Relaxed point defects in YMnBi2 (P-3m1)

Each is one defect in a periodic cell, named by the atoms that it adds and removes. Nearby atoms may have rearranged, and its site needn't be the most stable one. Unless it was free, the lattice is the bulk crystal's, which may come from another functional.

One Mn vacancy (Bi24Mn11Y12, net moment 42.9 μB), relaxed in r2SCAN:
47
Lattice="8.6033 0 -7.0319 -4.3016 7.4506 -7.0319 4.3016 7.4506 7.0319" pbc="T T T"
Y 4.302 7.451 -14.037
Mn 6.443 3.775 -10.548
Mn 0.048 7.434 -10.548
Mn 6.414 11.143 -10.548
Bi 4.318 4.993 -9.008
Bi 2.166 8.665 -9.008
Bi 6.422 8.693 -9.008
Y 4.302 7.451 -7.058
Y 2.19 3.725 -7.036
Y 6.452 3.725 -7.032
Y 0 7.451 -7.032
Y 8.585 7.485 -7.036
Y 2.131 11.143 -7.036
Y 6.452 11.176 -7.032
Bi 8.587 2.457 -5.056
Bi -2.166 6.236 -5.056
Bi 6.483 13.659 -5.056
Bi 4.3 2.462 -5.039
Bi 2.145 6.218 -5.037
Bi 6.448 6.199 -5.037
Bi -0.018 9.946 -5.039
Bi 4.312 9.935 -5.037
Bi 8.623 9.944 -5.039
Mn 2.151 3.725 -3.516
Mn 6.461 3.676 -3.516
Mn -0.048 7.468 -3.516
Mn 4.302 7.451 -3.516
Mn 8.603 7.451 -3.516
Mn 2.151 11.176 -3.516
Mn 6.491 11.209 -3.516
Bi 2.157 1.233 -1.995
Bi 0.002 4.989 -1.993
Bi 4.297 4.963 -1.982
Bi 8.583 4.957 -1.993
Bi 2.149 8.698 -1.982
Bi 6.458 8.691 -1.982
Bi 10.759 8.702 -1.995
Bi -0.011 12.417 -1.995
Bi 4.32 12.405 -1.993
Y 2.112 3.726 0.004
Y 8.622 7.417 0.004
Y 4.302 7.451 0
Y 2.171 11.209 0.004
Bi 2.145 6.211 1.982
Bi 6.454 6.203 1.982
Bi 4.306 9.938 1.982
Mn 4.302 7.451 3.516
